Relaxed structures: Cmcm NbB(001) on I41/amd HfSiO4(101)

4 cells of NbB(001) on 2 of HfSiO4(101), with [100] along [010]; the film is strained by +1.6% and −0.4% in the plane and −0.2% along its normal. The learned potential PET-MAD placed the film on the substrate, for up to three pairs of terminations. DFT then relaxed up to 6 Å on each side of the interface, with the rest of the substrate held and the rest of the film rigid, and the same atoms of each slab alone.

The interface (32 B, 20 Hf, 32 Nb, 80 O and 20 Si atoms), relaxed in r2SCAN+rVV10:
184
Lattice="-3.8999 5.2712 0 -7.1246 -5.2712 0 0 0 48" pbc="T T F"
O -7.156 -3.673 7.231
O -9.506 -0.499 7.23
O -3.993 -0.499 7.23
O -5.543 1.598 7.231
Hf -8.136 -1.942 7.4
Hf -2.623 -1.941 7.4
O -8.148 2.126 7.69
O -2.636 2.126 7.69
O -6.575 -0.786 8.048
O -1.063 -0.786 8.048
Si -10.746 0.205 7.971
Si -5.234 0.205 7.971
Si -4.17 -3.084 9.267
Si -2.558 2.187 9.267
O -8.348 -2.097 9.414
O -2.836 -2.097 9.414
O -6.721 -4.971 9.65
O -5.108 0.3 9.65
O -5.437 -2.504 10.078
O -7.887 0.805 10.078
O -2.375 0.805 10.078
O -3.824 2.768 10.078
Hf -6.819 -0.966 10.365
Hf -1.307 -0.966 10.365
Hf -5.735 -4.242 11.439
Hf -4.123 1.03 11.439
O -7.164 -2.734 11.788
O -8.611 -0.78 11.788
O -3.099 -0.78 11.788
O -5.552 2.537 11.788
O -5.858 -0.256 12.051
O -0.346 -0.256 12.051
O -4.267 -3.157 12.542
O -2.654 2.115 12.542
Si -8.475 -2.192 12.561
Si -2.963 -2.192 12.561
O -6.027 -4.459 13.684
Si -5.719 -0.153 13.664
Si -0.207 -0.153 13.664
O -4.415 0.812 13.684
O -8.336 -2.089 14.174
O -2.823 -2.089 14.174
O -5.58 -1.559 14.461
O -7.023 0.392 14.461
O -1.51 0.392 14.461
O -3.967 3.712 14.461
Hf -4.575 -3.385 14.767
Hf -2.963 1.886 14.767
Hf -7.331 -1.346 15.87
Hf -1.819 -1.346 15.87
O -6.327 -3.171 16.176
O -8.783 0.149 16.176
O -3.271 0.149 16.176
O -4.714 2.1 16.176
O -3.571 -2.642 16.463
O -1.958 2.629 16.463
Si -6.187 -4.578 16.973
O -5.879 -0.271 16.953
O -0.367 -0.271 16.953
Si -4.575 0.693 16.973
Si -8.944 -2.539 18.076
Si -3.431 -2.539 18.076
O -7.64 -1.574 18.095
O -2.127 -1.574 18.095
O -6.048 -4.475 18.586
O -4.436 0.796 18.586
O -4.735 -1.994 18.872
O -7.192 1.326 18.872
O -1.68 1.326 18.872
O -3.123 3.277 18.872
Hf -6.187 -0.5 19.179
Hf -0.675 -0.5 19.179
Hf -5.044 -3.732 20.281
Hf -3.431 1.54 20.281
O -6.496 -2.237 20.588
O -7.939 -0.286 20.588
O -2.427 -0.286 20.588
O -4.883 3.034 20.588
O -6.795 -5.027 20.874
O -5.183 0.244 20.874
O -3.592 -2.657 21.365
Si -7.8 -1.692 21.384
Si -2.288 -1.692 21.384
O -1.979 2.614 21.365
Si -6.656 -4.925 22.487
O -5.352 -3.96 22.507
Si -5.044 0.347 22.487
O -3.74 1.311 22.507
O -7.665 -1.599 23.003
O -2.158 -1.591 23.003
O -4.911 -1.07 23.257
O -6.35 0.889 23.279
O -0.847 0.888 23.258
O -3.294 4.21 23.28
Hf -3.907 -2.885 23.605
Hf -2.288 2.379 23.605
Hf -6.653 -0.833 24.664
Hf -5.029 4.423 24.665
O -5.618 -2.629 25.05
O -8.108 0.665 25.016
O -2.544 0.667 25.049
O -4.022 2.593 25.017
O -8.468 -2.117 25.331
O -6.787 3.063 25.331
O -6.832 -4.929 25.702
O -5.098 0.179 25.701
Si -5.479 -4.035 25.86
Si -3.847 1.211 25.86
O -6.959 -0.983 26.829
O -5.264 4.175 26.831
Si -8.331 -1.879 26.93
Si -6.521 3.122 26.929
O -9.247 1.311 27.475
O -3.735 1.312 27.474
O -9.485 -1.123 27.738
O -6.136 1.797 27.736
O -7.856 -3.149 27.814
O -3.698 -1.325 27.814
Hf -5.418 -0.17 27.823
Hf -0.133 0.138 27.825
Nb -8.899 0.536 29.556
Nb -4.365 1.864 29.557
Nb -7.15 -2.323 29.786
Nb -2.691 -0.901 29.786
B -4.816 -2.516 29.93
B -6.737 0.018 29.892
B -2.19 1.387 29.928
B -4.231 4.082 29.893
Nb -5.093 -0.698 31.276
B -7.551 -0.533 31.331
Nb -0.534 0.592 31.276
Nb -7.044 1.909 31.296
Nb -2.512 3.234 31.296
B -4.996 3.464 31.331
B -5.584 -3.142 31.367
B -3.015 0.836 31.366
B -4.754 -2.512 32.916
Nb -7.163 -2.258 32.898
Nb -2.632 -0.933 32.898
B -6.704 0.124 32.91
Nb -9.109 0.376 32.877
B -2.17 1.445 32.915
Nb -4.582 1.707 32.877
B -4.119 4.081 32.91
B -5.564 -3.115 34.483
Nb -5.109 -0.729 34.474
B -7.518 -0.475 34.478
Nb -0.569 0.585 34.474
B -2.982 0.847 34.483
Nb -7.057 1.905 34.475
Nb -2.52 3.223 34.475
B -4.93 3.477 34.478
B -4.763 -2.513 36.051
Nb -7.178 -2.265 36.053
Nb -2.641 -0.947 36.053
B -6.713 0.122 36.051
Nb -9.128 0.371 36.053
B -2.176 1.44 36.051
Nb -4.591 1.689 36.053
B -4.126 4.076 36.051
B -5.574 -3.117 37.625
Nb -5.103 -0.729 37.642
B -7.524 -0.481 37.625
Nb -0.566 0.589 37.642
B -2.986 0.837 37.625
Nb -7.053 1.907 37.642
Nb -2.516 3.224 37.642
B -4.936 3.472 37.625
B -4.732 -2.493 39.185
B -6.682 0.143 39.185
B -2.145 1.461 39.185
B -4.094 4.096 39.185
Nb -7.188 -2.271 39.262
Nb -2.651 -0.953 39.262
Nb -9.138 0.365 39.262
Nb -4.601 1.682 39.262
B -5.488 -3.053 40.682
B -7.438 -0.417 40.682
B -2.901 0.901 40.682
B -4.851 3.536 40.682
Nb -5.172 -0.781 40.758
Nb -0.635 0.537 40.758
Nb -7.122 1.855 40.758
Nb -2.585 3.172 40.758

The strained slab of Cmcm NbB(001) alone (32 B and 32 Nb atoms), relaxed in r2SCAN+rVV10:
64
Lattice="-3.8999 5.2712 0 -7.1246 -5.2712 0 0 0 24" pbc="T T F"
Nb -7.109 -2.218 6.547
Nb -2.572 -0.9 6.547
Nb -9.06 0.418 6.547
Nb -4.522 1.736 6.547
B -4.842 -2.579 6.606
B -6.792 0.057 6.606
B -2.254 1.375 6.606
B -4.204 4.01 6.606
Nb -5.089 -0.723 8.009
Nb -0.552 0.595 8.009
Nb -7.039 1.913 8.009
Nb -2.502 3.231 8.009
B -5.597 -3.138 8.103
B -7.547 -0.502 8.103
B -3.01 0.816 8.103
B -4.96 3.451 8.103
B -4.754 -2.514 9.643
Nb -7.164 -2.258 9.634
Nb -2.627 -0.94 9.634
B -6.704 0.122 9.643
Nb -9.114 0.378 9.634
B -2.167 1.439 9.643
Nb -4.577 1.695 9.634
B -4.117 4.075 9.643
B -5.566 -3.115 11.225
Nb -5.108 -0.736 11.209
B -7.516 -0.48 11.225
Nb -0.57 0.582 11.209
B -2.979 0.838 11.225
Nb -7.058 1.899 11.209
Nb -2.52 3.217 11.209
B -4.929 3.474 11.225
B -4.766 -2.52 12.788
Nb -7.181 -2.272 12.79
Nb -2.643 -0.954 12.79
B -6.716 0.115 12.788
Nb -9.13 0.364 12.79
B -2.178 1.433 12.788
Nb -4.593 1.682 12.79
B -4.128 4.069 12.788
B -5.576 -3.124 14.362
Nb -5.106 -0.736 14.379
B -7.526 -0.488 14.362
Nb -0.568 0.582 14.379
B -2.989 0.83 14.362
Nb -7.056 1.9 14.379
Nb -2.518 3.218 14.379
B -4.939 3.465 14.362
B -4.734 -2.499 15.922
B -6.684 0.136 15.922
B -2.147 1.454 15.922
B -4.097 4.09 15.922
Nb -7.19 -2.278 15.999
Nb -2.653 -0.96 15.999
Nb -9.14 0.358 15.999
Nb -4.603 1.676 15.999
B -5.491 -3.06 17.419
B -7.441 -0.424 17.419
B -2.903 0.894 17.419
B -4.853 3.529 17.419
Nb -5.175 -0.788 17.495
Nb -0.637 0.53 17.495
Nb -7.124 1.848 17.495
Nb -2.587 3.166 17.495
